Relaxed point defects in CuTlO4Y2 (P-3m1)

Each is one defect in a periodic cell, named by the atoms that it adds and removes. Nearby atoms may have rearranged, and its site needn't be the most stable one. Unless it was free, the lattice is the bulk crystal's, which may come from another functional.

Cu in place of one O atom (Cu10O35Tl9Y18, charge +3), relaxed in r2SCAN:
72
Lattice="10.5089 0 0 5.2545 9.101 0 0 0 12.1122" pbc="T T T"
Cu 8.688 3.133 0.016
Cu 1.824 3.161 0.025
Cu 10.51 5.919 0.041
Cu 8.743 9.006 0.057
Cu 12.281 9.004 0.056
Cu 3.542 6.078 0.155
Cu 6.969 6.083 0.155
Cu 5.246 8.766 0.262
O 5.26 2.947 1.766
O 1.789 3.059 1.824
O 8.738 3.052 1.816
O 10.521 6.015 1.86
O 8.772 9.041 1.863
O 12.261 9.038 1.862
O 3.571 6.114 1.992
O 6.952 6.117 1.992
O 5.262 8.833 2.09
Y 5.264 4.852 2.717
Y 3.509 1.983 2.846
Y 7.017 1.984 2.84
Y 10.519 1.97 2.795
Y 8.767 5.037 2.915
Y 12.271 5.037 2.926
Y 10.517 8.04 2.929
Y 7.191 8.137 2.967
Y 13.845 8.136 2.964
O 1.775 1.054 3.947
O 8.746 1.055 3.944
O 6.96 3.968 3.943
O 5.263 1.019 3.974
O 3.572 3.969 3.95
O 10.515 3.954 3.991
O 8.819 7.035 4.026
O 12.214 7.04 4.027
Tl 8.745 2.932 5.847
Tl 5.26 3.023 5.797
Tl 1.763 2.929 5.858
Tl 10.509 6.072 5.984
Tl 3.552 0 6.268
Tl 6.966 0 6.261
Tl 5.254 9.029 6.447
Tl 3.506 6.011 6.459
Tl 7.009 6.015 6.456
O 10.506 1.81 8.159
O 8.659 5.059 8.155
O 12.345 5.053 8.157
O 10.501 8.016 8.244
O 3.481 1.92 8.256
O 7.016 1.92 8.255
O 5.247 5.094 8.274
O 6.946 7.991 8.271
O 14.062 7.988 8.271
Y 10.497 3.992 9.051
Y 1.794 0.926 9.296
Y 5.249 0.939 9.33
Y 8.703 0.927 9.297
Y 3.498 3.967 9.297
Y 6.992 3.965 9.292
Y 8.764 6.99 9.409
Y 12.238 6.989 9.402
Y 5.248 6.994 9.533
O 5.247 2.985 10.297
O 8.838 2.997 10.31
O 12.161 3 10.32
O 10.502 5.882 10.32
O 8.747 9.023 10.369
O 12.261 9.02 10.367
O 3.47 5.963 10.454
O 7.026 5.961 10.454
O 10.501 -0.001 10.555
Cu 10.525 1.863 11.399
Cu 5.254 2.991 12.085

Cu in place of one O atom (Cu10O35Tl9Y18, charge -1), loosely relaxed in r2SCAN:
72
Lattice="10.5089 0 0 5.2545 9.101 0 0 0 12.1122" pbc="T T T"
Cu 10.527 0.153 0.022
Cu 8.889 2.996 0.041
Cu 12.128 2.979 0.002
Cu 7.139 6.101 -0.001
Cu 12.173 9.074 0.007
Cu 10.489 6.11 0.05
O 5.309 2.945 1.714
O 0.024 0.039 1.829
O 12.193 2.995 1.812
O 7.131 6.073 1.787
O 13.956 6.082 1.768
O 8.808 9.023 1.787
O 12.251 9.058 1.81
O 8.836 3.01 1.854
O 10.509 6.067 1.856
Y 5.282 5.037 2.621
Y 3.51 2 2.718
Y 7.039 2.001 2.806
Y 7.017 8.076 2.821
Y 14.038 8.073 2.832
Y 8.786 5.02 2.905
Y 12.272 5.019 2.855
Y 10.539 8.076 2.895
Y 10.531 2.002 3.05
O 3.607 4.016 3.731
O 6.937 4.039 3.813
O 5.279 6.981 3.777
O 1.858 0.968 3.917
O 5.232 1.039 3.91
O 8.72 0.958 3.918
O 12.293 7.037 3.948
O 10.536 4.069 3.986
O 8.764 7.083 4.011
Tl 3.411 0.082 5.834
Tl 5.161 3.05 5.758
Tl 3.491 6.016 5.924
Tl 7.255 0.153 6.001
Tl 6.932 6.061 5.981
Tl 10.522 6.12 5.994
Tl 8.371 3.177 6.251
Tl 5.152 8.69 6.279
Tl 1.992 3.285 6.369
Cu 10.45 1.99 7.15
O 3.464 2.054 8.203
O 12.232 5.079 8.248
O 10.498 8.069 8.165
O 7.033 2.056 8.275
O 5.262 5.102 8.28
O 8.756 5.056 8.266
O 6.971 8.107 8.275
O 14.014 8.109 8.333
Y 5.237 1.025 9.107
Y 8.747 7.092 9.204
Y 12.237 7.097 9.227
Y 1.84 0.98 9.343
Y 3.51 4.065 9.279
Y 6.985 4.067 9.322
Y 8.642 0.977 9.408
Y 10.495 4.172 9.379
Y 5.246 7.082 9.366
O 3.551 0.014 10.287
O 6.904 0.006 10.312
O 10.515 0.121 10.315
O 5.226 3 10.257
O 8.818 3.022 10.333
O 12.192 3.013 10.294
O 7.035 6.093 10.326
O 13.963 6.067 10.311
O 10.493 6.128 10.351
Cu 5.272 2.931 12.042
Cu 13.918 6.084 12.096
Cu 8.828 9.048 12.096

Cu in place of one O atom (Cu10O35Tl9Y18, charge -3), loosely relaxed in r2SCAN:
72
Lattice="10.5089 0 0 5.2545 9.101 0 0 0 12.1122" pbc="T T T"
Cu 8.869 3.034 0.023
Cu 10.555 0.115 0.056
Cu 7.061 6.168 0.053
Cu 8.714 9.07 0.073
O 5.194 2.803 1.734
O 13.939 5.964 1.674
O 1.656 2.819 1.757
O 8.77 2.886 1.816
O 10.415 5.945 1.761
O 7.031 6.011 1.827
O 12.186 8.937 1.778
O 5.28 8.987 1.846
O 8.682 8.914 1.862
Y 5.212 4.914 2.65
Y 12.212 4.9 2.709
Y 3.451 1.875 2.842
Y 6.963 1.878 2.819
Y 13.98 7.951 2.763
Y 8.705 4.911 2.876
Y 10.476 7.936 2.866
Y 10.464 1.887 2.995
Y 6.962 7.944 3.002
O 6.892 3.914 3.711
O 3.467 3.957 3.67
O 8.676 0.822 3.823
O 5.141 6.847 3.795
O 12.248 6.871 3.82
O 5.214 0.859 3.864
O 10.509 3.969 3.89
O 1.74 0.881 3.952
O 8.772 6.914 3.977
Tl 3.559 6.045 5.809
Tl 5.272 3.169 5.939
Tl 10.55 5.674 5.926
Tl 7.446 0.031 5.954
Tl 9.167 8.994 6.027
Tl 2.227 2.718 6.128
Tl 6.961 5.986 6.187
Tl 8.259 2.994 6.297
Tl 5.446 8.904 6.254
Cu 10.474 2.182 7.231
O 12.249 5.237 8.169
O 10.473 8.297 8.234
O 3.536 2.124 8.288
O 5.331 5.269 8.292
O 8.717 5.296 8.33
O 14.081 8.289 8.33
O 7.008 2.216 8.42
O 7.024 8.246 8.359
Y 3.506 4.222 9.138
Y 12.274 7.255 9.105
Y 5.27 1.186 9.302
Y 10.517 4.3 9.26
Y 8.772 7.268 9.317
Y 1.832 1.142 9.352
Y 8.708 1.144 9.382
Y 7.01 4.23 9.384
Y 5.259 7.24 9.368
O 13.954 6.201 10.232
O 6.992 0.103 10.319
O 5.187 3.246 10.309
O 8.869 3.202 10.334
O 12.228 3.216 10.264
O 10.581 6.27 10.294
O 3.538 0.182 10.399
O 10.535 0.248 10.362
O 7.029 6.262 10.388
Cu 13.916 6.09 12.011
Cu 5.169 3.013 12.077
Cu 12.158 3.003 12.069
Cu 10.498 6.117 12.088
Cu 12.211 9.041 12.105

Cu in place of one O atom (Cu10O35Tl9Y18, charge +2, atomic moments summing to 0.6 μB), loosely relaxed in r2SCAN:
72
Lattice="10.5089 0 0 5.2545 9.101 0 0 0 12.1122" pbc="T T T"
Cu 10.515 6.218 0.133
Cu 8.892 9.032 0.133
Cu 12.131 9.03 0.136
O 1.82 3.076 1.727
O 8.699 3.075 1.73
O 5.259 9.032 1.73
O 5.263 3.11 1.797
O 3.57 6.038 1.802
O 6.953 6.038 1.806
O 10.517 6.194 1.933
O 8.87 9.047 1.933
O 12.164 9.047 1.937
Y 10.516 2.029 2.56
Y 3.54 2.006 2.763
Y 6.984 2.007 2.769
Y 8.774 5.1 2.772
Y 12.262 5.101 2.768
Y 7.049 8.085 2.772
Y 13.985 8.082 2.772
Y 5.261 5.062 2.884
Y 10.515 8.095 3.235
O 1.674 1.071 3.852
O 8.848 1.066 3.857
O 10.519 3.949 3.853
O 5.259 1.16 3.96
O 3.44 4.009 3.999
O 7.082 4.011 4.003
O 8.638 7.012 3.959
O 12.389 7.012 3.962
O 5.263 7.165 4.004
Tl 1.782 3.051 5.519
Tl 8.729 3.054 5.536
Tl 5.258 9.067 5.542
Tl 5.249 2.914 5.941
Tl 7.107 6.125 5.936
Tl 13.907 6.121 5.945
Tl 7.067 0.034 6.449
Tl 3.429 0.03 6.463
Tl 10.498 5.986 6.465
Cu 10.52 2.031 7.16
O 5.25 5.053 8.099
O 3.51 1.901 8.24
O 6.989 1.905 8.231
O 8.845 5.119 8.249
O 12.158 5.122 8.241
O 7.104 8.13 8.248
O 10.497 8.081 8.219
O 13.903 8.131 8.232
Y 3.499 4.042 9.12
Y 6.992 4.039 9.124
Y 5.243 7.065 9.128
Y 5.253 1.028 9.381
Y 8.724 7.058 9.392
Y 12.277 7.066 9.382
Y 1.869 0.93 9.474
Y 8.62 0.93 9.463
Y 10.5 4.186 9.477
O 10.497 0.01 10.232
O 8.76 3.018 10.231
O 12.247 3.024 10.23
O 5.246 3.096 10.266
O 3.553 6.026 10.271
O 6.933 6.023 10.276
O 10.507 6.126 10.447
O 8.807 9.07 10.446
O 12.204 9.068 10.448
Cu 1.799 3.062 12.039
Cu 8.709 3.055 12.041
Cu 5.248 9.05 12.041
Cu 5.259 3.146 12.083
Cu 3.601 6.008 12.088
Cu 6.898 6.002 12.094

Cu in place of one O atom (Cu10O35Tl9Y18, charge -2, atomic moments summing to 0.5 μB), loosely relaxed in r2SCAN:
72
Lattice="10.5089 0 0 5.2545 9.101 0 0 0 12.1122" pbc="T T T"
Cu 10.498 6.131 0.002
Cu 0.082 0.136 0.063
Cu 8.909 3.04 0.059
Cu 7.095 6.166 0.066
Cu 8.752 9.068 0.057
O 5.216 2.889 1.712
O 13.937 6.037 1.67
O 12.149 2.902 1.761
O 10.413 6.036 1.799
O 7.064 6.08 1.848
O 12.182 9.006 1.784
O 8.8 2.98 1.859
O 8.705 8.972 1.855
O 5.294 9.086 1.863
Y 5.224 4.99 2.625
Y 12.213 4.977 2.704
Y 3.451 1.951 2.78
Y 6.981 1.959 2.783
Y 13.996 8.027 2.751
Y 8.717 4.989 2.922
Y 10.484 8.025 2.899
Y 10.484 1.964 3.048
Y 6.966 8.026 2.992
O 3.487 4.021 3.675
O 8.668 0.897 3.839
O 6.876 3.978 3.756
O 5.147 6.918 3.788
O 5.207 0.982 3.888
O 10.53 4.061 3.936
O 12.266 6.951 3.854
O 1.787 0.966 3.973
O 8.769 7.016 4.026
Tl 5.291 2.97 5.81
Tl 3.508 6.033 5.761
Tl 7.413 0.107 5.946
Tl 10.519 5.864 5.916
Tl 8.899 9.018 6.039
Tl 2.111 2.997 6.153
Tl 8.335 3.116 6.311
Tl 6.879 5.959 6.252
Tl 5.333 8.792 6.271
Cu 10.47 2.071 7.222
O 3.521 2.042 8.201
O 12.237 5.134 8.154
O 10.467 8.183 8.179
O 5.358 5.181 8.274
O 8.729 5.186 8.343
O 7.041 8.145 8.333
O 14.085 8.212 8.338
O 7.055 2.138 8.389
Y 3.522 4.133 9.119
Y 12.269 7.166 9.095
Y 5.273 1.091 9.211
Y 1.855 1.051 9.344
Y 10.527 4.226 9.305
Y 8.791 7.178 9.325
Y 8.7 1.05 9.435
Y 7.019 4.137 9.419
Y 5.267 7.155 9.381
O 12.253 3.116 10.248
O 13.957 6.104 10.215
O 6.96 0.014 10.306
O 5.181 3.121 10.265
O 10.594 6.19 10.311
O 3.565 0.11 10.37
O 10.561 0.164 10.361
O 8.88 3.11 10.362
O 7.037 6.183 10.396
Cu 5.176 2.983 12.046
Cu 13.909 6.068 12
Cu 12.162 2.987 12.063
Cu 12.168 9.026 12.102

Cu in place of one Y atom (Cu10O36Tl9Y17, charge -2), loosely relaxed in r2SCAN:
72
Lattice="10.5089 0 0 5.2545 9.101 0 0 0 12.1122" pbc="T T T"
Cu 5.254 3.105 0.127
Cu 3.565 6.028 0.128
Cu 6.949 6.032 0.128
Cu 10.532 2.067 1.673
O 0.009 0.004 1.786
O 3.461 0.037 1.763
O 7.069 0.038 1.761
O 1.787 3.045 1.77
O 8.751 3.04 1.778
O 10.519 6.013 1.763
O 5.266 3.101 1.937
O 3.568 6.043 1.937
O 6.964 6.043 1.937
Y 10.52 8.098 2.658
Y 3.481 2.028 2.848
Y 7.054 2.029 2.849
Y 8.792 5.024 2.842
Y 12.251 5.028 2.844
Y 6.994 8.138 2.84
Y 14.046 8.135 2.843
Y 5.269 5.065 3.109
O 5.265 0.925 3.88
O 8.848 7.129 3.88
O 12.191 7.128 3.873
O 3.415 3.995 3.978
O 7.114 3.997 3.98
O 5.266 7.195 3.977
O 2.04 0.861 4.175
O 8.49 0.858 4.173
O 10.521 4.362 4.17
Tl 10.516 0.043 5.707
Tl 8.803 3.02 5.714
Tl 12.227 3.018 5.715
Tl 10.517 6.152 5.786
Tl 8.84 9.056 5.796
Tl 12.192 9.056 5.789
Tl 5.252 2.974 6.443
Tl 7.052 6.092 6.44
Tl 13.959 6.091 6.44
O 10.502 2.014 8.1
O 3.584 2.089 8.225
O 6.908 2.089 8.223
O 5.247 5.05 8.245
O 8.639 5.092 8.225
O 12.362 5.09 8.227
O 6.977 7.967 8.228
O 14.024 7.969 8.226
O 10.502 8.084 8.422
Y 1.735 1.007 9.083
Y 8.755 1.008 9.081
Y 10.497 4.028 9.08
Y 5.243 0.991 9.352
Y 3.477 4.027 9.414
Y 7.016 4.024 9.416
Y 5.244 7.094 9.423
Y 8.762 7.078 9.352
Y 12.239 7.076 9.353
O 8.816 2.986 10.248
O 12.184 2.988 10.242
O 3.396 0.049 10.292
O 7.095 0.05 10.289
O 10.499 0.073 10.254
O 10.5 5.947 10.292
O 5.247 3.039 10.433
O 3.504 6.054 10.434
O 6.989 6.055 10.434
Cu 3.382 0.071 12.084
Cu 7.132 0.075 12.081
Cu 10.504 0.082 12.079
Cu 8.814 2.988 12.071
Cu 12.221 3.003 12.063
Cu 10.51 5.929 12.083

Cu in place of one Y atom (Cu10O36Tl9Y17, charge -1, atomic moments summing to 1 μB), loosely relaxed in r2SCAN:
72
Lattice="10.5089 0 0 5.2545 9.101 0 0 0 12.1122" pbc="T T T"
Cu 5.256 3.099 0.113
Cu 3.56 6.034 0.104
Cu 6.954 6.035 0.108
O 3.466 0.037 1.765
O 7.069 0.044 1.759
O 10.534 0.187 1.813
O 1.729 2.949 1.778
O 8.783 2.979 1.77
O 10.516 5.986 1.758
Cu 10.503 2.143 1.856
O 5.263 3.091 1.923
O 3.563 6.052 1.909
O 6.966 6.056 1.913
Y 10.524 8.084 2.647
Y 14.029 8.137 2.846
Y 3.509 2.006 2.882
Y 7.023 2.013 2.879
Y 8.773 5.047 2.857
Y 12.263 5.045 2.851
Y 7.019 8.137 2.856
Y 5.267 5.071 3.077
O 12.208 7.116 3.847
O 5.27 0.914 3.875
O 3.415 3.993 3.943
O 8.841 7.116 3.859
O 5.264 7.214 3.925
O 7.108 3.996 3.954
O 10.52 4.334 4.126
O 2.047 0.855 4.184
O 8.49 0.856 4.169
Tl 10.517 0.034 5.724
Tl 8.796 3.013 5.731
Tl 12.236 3.013 5.733
Tl 10.519 6.133 5.808
Tl 8.844 9.042 5.834
Tl 12.198 9.04 5.824
Tl 5.253 2.968 6.439
Tl 7.046 6.094 6.44
Tl 13.971 6.092 6.442
O 10.503 2.011 8.109
O 3.576 2.079 8.216
O 6.915 2.081 8.212
O 5.246 5.054 8.227
O 8.647 5.093 8.209
O 12.355 5.09 8.215
O 6.98 7.98 8.225
O 14.026 7.978 8.224
O 10.501 8.084 8.409
Y 1.736 1.008 9.094
Y 8.755 1.007 9.087
Y 10.498 4.029 9.08
Y 5.244 0.991 9.35
Y 12.237 7.078 9.349
Y 3.479 4.026 9.394
Y 7.012 4.028 9.394
Y 5.247 7.097 9.413
Y 8.763 7.079 9.351
O 3.402 0.048 10.294
O 7.092 0.049 10.289
O 10.5 0.067 10.292
O 8.806 2.996 10.253
O 12.193 2.999 10.262
O 10.5 5.947 10.29
O 5.247 3.044 10.42
O 3.507 6.052 10.414
O 6.987 6.051 10.417
Cu 3.403 0.061 12.085
Cu 7.117 0.071 12.079
Cu 10.518 0.114 12.108
Cu 1.728 2.992 12.072
Cu 8.775 3 12.063
Cu 10.506 5.923 12.079

Tl in place of one O atom (Cu9O35Tl10Y18, charge +1), loosely relaxed in r2SCAN:
72
Lattice="10.5089 0 0 5.2545 9.101 0 0 0 12.1122" pbc="T T T"
Cu 8.753 3.147 0.011
Cu 5.343 9.046 0.016
Cu 10.532 6.284 0.14
Cu 11.93 8.905 0.13
Cu 8.952 9.009 0.144
O 5.135 2.979 1.68
O 6.94 6.025 1.743
O 13.912 5.982 1.682
O 8.684 3.038 1.79
O 12.185 2.983 1.788
O 5.228 9.022 1.794
O 10.425 6.148 1.936
O 12.009 8.945 1.915
O 8.79 8.975 1.94
Y 3.446 1.94 2.747
Y 6.913 1.939 2.711
Y 5.174 5.002 2.664
Y 12.167 5.039 2.745
Y 13.9 8.039 2.721
Y 10.395 1.949 2.793
Y 8.685 5.055 2.785
Y 6.972 8.019 2.795
Y 10.441 8.044 3.264
O 8.647 0.942 3.735
O 6.866 3.953 3.826
O 5.112 6.987 3.828
O 1.655 0.985 3.923
O 3.43 3.993 3.924
O 10.441 3.967 3.92
O 5.181 1.13 3.957
O 12.332 6.941 3.96
O 8.577 6.965 3.969
Tl 1.763 3.05 5.571
Tl 5.242 2.958 5.713
Tl 8.581 3.489 5.672
Tl 13.956 6.067 5.718
Tl 5.568 8.704 5.691
Tl 7.129 6.128 5.952
Tl 7.374 0.198 6.319
Tl 3.545 0.07 6.466
Tl 10.581 6.099 6.455
Tl 10.14 1.807 7.353
O 5.354 5.123 8.093
O 3.518 1.939 8.231
O 12.191 5.129 8.226
O 10.53 8.115 8.175
O 7.23 1.924 8.334
O 8.974 5.166 8.326
O 7.198 8.243 8.332
O 14.035 8.344 8.338
Y 3.582 4.098 9.048
Y 7.089 4.095 9.104
Y 5.333 7.136 9.11
Y 5.333 1.073 9.244
Y 12.346 7.128 9.244
Y 8.818 7.123 9.423
Y 1.967 1.001 9.593
Y 10.6 4.251 9.576
Y 8.641 0.953 9.866
O 5.321 3.122 10.175
O 3.603 6.093 10.177
O 7.009 6.076 10.244
O 0.102 0.029 10.337
O 1.877 3.119 10.299
O 8.826 3.125 10.332
O 3.709 0.046 10.459
O 10.643 6.234 10.454
O 12.108 9.023 10.458
Cu 5.21 3.077 11.983
Cu 3.513 6.008 11.985
Cu 6.957 6.037 12.045
Cu 1.801 3.067 12.106

Tl in place of one O atom (Cu9O35Tl10Y18, charge +3), loosely relaxed in r2SCAN:
72
Lattice="10.5089 0 0 5.2545 9.101 0 0 0 12.1122" pbc="T T T"
Cu 5.258 3.081 0.013
Cu 6.993 6.125 0.065
Cu 14.025 6.106 0.068
Cu 8.641 8.967 0.059
Cu 12.373 8.973 0.06
Tl 5.246 8.37 0.48
O 8.771 3.044 1.765
O 5.266 3.063 1.803
O 12.271 3.056 1.781
O 10.522 6.011 1.807
O 7.028 6.115 1.882
O 14.007 6.11 1.885
O 8.681 8.978 1.864
O 12.356 8.978 1.864
Y 3.522 1.972 2.763
Y 7.014 1.972 2.761
Y 8.759 5.03 2.834
Y 10.521 8.066 2.822
Y 10.517 2.105 2.867
Y 12.279 5.037 2.855
Y 5.268 5.055 2.9
Y 7.163 7.994 3.221
Y 13.875 7.996 3.217
O 1.68 1.018 3.846
O 8.846 1.018 3.849
O 5.265 1.02 3.851
O 3.513 3.957 3.93
O 7.02 3.958 3.925
O 5.263 7.12 3.912
O 10.516 3.985 3.961
O 8.886 6.975 4.022
O 12.151 6.984 4.026
Tl 5.255 2.948 5.727
Tl 1.814 2.991 5.927
Tl 8.69 2.987 5.911
Tl 10.509 6.056 5.866
Tl 10.508 0.012 6.102
Tl 3.498 5.996 6.346
Tl 7.007 5.999 6.337
Tl 8.84 9.099 6.365
Tl 12.184 9.099 6.371
O 10.501 1.93 8.139
O 3.525 1.929 8.225
O 6.968 1.927 8.226
O 8.664 5.046 8.176
O 12.337 5.041 8.186
O 5.24 5.075 8.203
O 7.015 8.016 8.17
O 13.987 8.015 8.174
O 10.499 8.112 8.228
Y 10.495 4.022 9.071
Y 1.776 0.957 9.184
Y 8.713 0.958 9.198
Y 3.507 3.979 9.268
Y 6.977 3.98 9.257
Y 5.245 7.035 9.302
Y 5.246 0.977 9.437
Y 8.761 7.017 9.353
Y 12.235 7.019 9.353
O 5.245 3.037 10.331
O 8.807 2.989 10.28
O 12.18 2.983 10.299
O 10.498 5.952 10.295
O 10.501 0.012 10.394
O 3.513 6.027 10.373
O 6.978 6.027 10.371
O 8.689 9.042 10.366
O 12.308 9.041 10.369
Cu 10.54 1.709 11.394
Cu 8.747 3.081 12.085
Cu 12.284 3.115 12.103
Cu 10.507 5.967 12.11

Tl in place of one O atom (Cu9O35Tl10Y18, charge -1), relaxed in r2SCAN:
72
Lattice="10.5089 0 0 5.2545 9.101 0 0 0 12.1122" pbc="T T T"
Cu 12.029 8.97 0.042
Cu 10.562 0.107 0.08
Cu 8.874 3.049 0.079
Cu 12.188 3.005 0.051
Cu 10.525 6.219 0.084
Cu 8.913 9.029 0.071
O 5.221 2.957 1.692
O 13.928 6.053 1.715
O 7.066 6.08 1.788
O 12.142 9.012 1.831
O 10.529 0.049 1.875
O 8.829 3.017 1.877
O 12.151 2.969 1.854
O 10.471 6.121 1.884
O 8.803 9.012 1.868
Y 5.235 5.03 2.622
Y 6.99 1.987 2.727
Y 13.983 8.071 2.749
Y 3.471 1.987 2.773
Y 12.223 5.026 2.814
Y 8.752 5.049 2.885
Y 7.008 8.067 2.863
Y 10.49 1.999 3.124
Y 10.501 8.074 3.064
O 8.639 0.935 3.838
O 3.55 4.044 3.75
O 6.91 4.002 3.78
O 5.196 6.997 3.774
O 5.23 1.089 3.925
O 1.819 0.949 3.951
O 10.494 4.104 3.984
O 8.709 7.045 4.038
O 12.319 7.005 3.951
Tl 5.208 2.931 5.757
Tl 13.93 6.05 5.811
Tl 8.302 3.36 5.99
Tl 5.307 8.499 5.978
Tl 3.393 0.036 6.082
Tl 7.405 0.224 6.095
Tl 6.893 5.983 6.123
Tl 10.499 6.057 6.123
Tl 2.157 3.274 6.169
Tl 10.387 1.918 7.201
O 10.494 8.081 8.139
O 3.458 2.001 8.237
O 5.324 5.116 8.223
O 12.206 5.061 8.238
O 7.115 2.004 8.346
O 8.85 5.098 8.327
O 7.073 8.173 8.349
O 14.032 8.212 8.368
Y 5.276 1.03 9.126
Y 3.545 4.081 9.194
Y 12.278 7.107 9.166
Y 7.039 4.068 9.272
Y 5.28 7.118 9.287
Y 8.792 7.111 9.304
Y 1.911 0.981 9.53
Y 10.546 4.21 9.507
Y 8.626 0.956 9.644
O 5.254 3.039 10.224
O 14.009 6.075 10.244
O 7.03 6.089 10.318
O 3.66 0.021 10.381
O 0.049 0.076 10.386
O 1.784 3.072 10.352
O 8.827 3.07 10.384
O 10.582 6.193 10.391
O 12.103 9.038 10.358
Cu 5.227 2.98 12.016
Cu 13.941 6.058 12.037
Cu 7.077 6.098 12.108

Tl in place of one O atom (Cu9O35Tl10Y18, charge -3), loosely relaxed in r2SCAN:
72
Lattice="10.5089 0 0 5.2545 9.101 0 0 0 12.1122" pbc="T T T"
Cu 5.177 3.038 0.021
Cu 8.797 2.967 0.006
Cu 12.15 9.028 0.04
Cu 3.55 0 0.143
Cu 12.201 2.968 0.081
Cu 10.522 6.254 0.089
O 6.937 5.937 1.717
O 13.907 5.906 1.691
O 5.113 2.82 1.792
O 8.723 2.843 1.784
O 12.099 8.907 1.817
O 15.704 9.013 1.751
O 1.699 2.827 1.87
O 10.457 6.009 1.85
O 8.759 8.962 1.924
Y 5.174 4.913 2.706
Y 13.943 7.945 2.71
Y 6.921 1.868 2.777
Y 8.688 4.915 2.756
Y 12.195 4.898 2.824
Y 6.932 7.946 2.772
Y 3.445 1.868 2.998
Y 10.429 1.889 2.98
Y 10.456 7.932 3.047
O 6.915 3.912 3.713
O 8.642 0.809 3.797
O 3.466 3.991 3.83
O 10.406 3.958 3.802
O 5.15 6.897 3.752
O 1.636 0.775 3.884
O 5.265 0.907 3.93
O 8.589 6.868 3.858
O 12.308 6.907 3.863
Tl 13.863 6.18 5.82
Tl 7.452 0.372 6.016
Tl 5.188 3.338 6.01
Tl 8.181 3.437 6.034
Tl 7.154 6.292 5.959
Tl 5.407 8.807 5.97
Tl 2.624 1.976 6.13
Tl 10.827 5.307 6.141
Tl 9.605 8.491 6.131
Tl 10.542 2.364 7.141
O 5.265 5.198 8.226
O 13.996 8.307 8.249
O 7.095 8.303 8.341
O 6.979 2.183 8.358
O 12.222 5.217 8.401
O 8.826 5.272 8.43
O 10.495 8.327 8.352
O 3.532 2.17 8.452
Y 5.266 7.252 9.146
Y 12.281 7.27 9.191
Y 3.507 4.235 9.279
Y 7.015 4.235 9.27
Y 8.662 1.129 9.382
Y 5.277 1.211 9.39
Y 8.763 7.264 9.355
Y 1.872 1.111 9.485
Y 10.519 4.372 9.582
O 10.497 0.206 10.278
O 8.8 3.158 10.332
O 6.951 6.266 10.288
O 14.053 6.292 10.256
O 7.01 0.123 10.377
O 12.239 3.174 10.401
O 5.277 3.28 10.368
O 10.576 6.385 10.422
O 3.564 0.158 10.472
Cu 13.986 6.111 12.032
Cu 10.476 0.096 12.081
Cu 6.932 6.115 12.062

Tl in place of one O atom (Cu9O35Tl10Y18, charge +2, atomic moments summing to 0.7 μB), loosely relaxed in r2SCAN:
72
Lattice="10.5089 0 0 5.2545 9.101 0 0 0 12.1122" pbc="T T T"
Cu 7.073 6.006 0.064
Cu 13.964 6.042 0.066
Cu 8.672 8.943 0.082
Cu 12.348 8.951 0.079
Tl 5.303 8.084 0.53
O 5.268 3.128 1.749
O 12.301 3.148 1.72
O 8.734 3.152 1.725
O 10.521 6.058 1.813
O 7.06 6.118 1.903
O 13.986 6.127 1.9
O 8.7 8.978 1.884
O 12.334 8.984 1.881
Y 3.511 2.013 2.67
Y 7.018 2.014 2.675
Y 10.518 2.124 2.702
Y 5.268 5.092 2.887
Y 8.772 5.071 2.858
Y 12.273 5.07 2.859
Y 10.521 8.09 2.886
Y 13.876 8.038 3.244
Y 7.171 8.037 3.261
O 1.684 1.09 3.77
O 5.261 1.095 3.804
O 8.84 1.092 3.77
O 3.516 3.958 3.929
O 7.013 3.96 3.936
O 10.522 3.977 3.936
O 5.266 7.137 3.888
O 8.884 7.005 4.066
O 12.161 7.008 4.055
Tl 5.251 2.911 5.647
Tl 1.776 2.914 5.714
Tl 8.728 2.913 5.721
Tl 10.512 6.08 5.956
Tl 3.499 5.995 6.33
Tl 7.004 5.996 6.325
Tl 10.506 0.011 6.38
Tl 6.95 0.046 6.469
Tl 3.553 0.052 6.475
O 8.683 5.072 8.115
O 12.319 5.071 8.124
O 10.5 1.869 8.178
O 5.244 5.107 8.17
O 6.985 8.039 8.21
O 14.012 8.038 8.208
O 10.497 8.106 8.228
O 3.52 1.871 8.261
O 6.972 1.87 8.255
Y 10.498 3.996 9.037
Y 3.499 3.977 9.182
Y 6.987 3.975 9.176
Y 1.753 0.971 9.324
Y 8.734 0.972 9.322
Y 8.753 6.994 9.348
Y 12.243 6.994 9.35
Y 5.245 7.017 9.382
Y 5.245 0.965 9.47
O 8.779 3.057 10.226
O 12.216 3.053 10.225
O 5.247 3.06 10.277
O 10.497 5.933 10.284
O 3.481 5.97 10.356
O 7.012 5.962 10.352
O 8.708 9.003 10.394
O 12.291 9.004 10.392
O 15.752 9.092 10.422
Cu 10.472 1.426 11.817
Cu 8.809 3.141 12.035
Cu 12.19 3.109 12.033
Cu 5.275 3.148 12.07
Cu 10.499 5.976 12.108
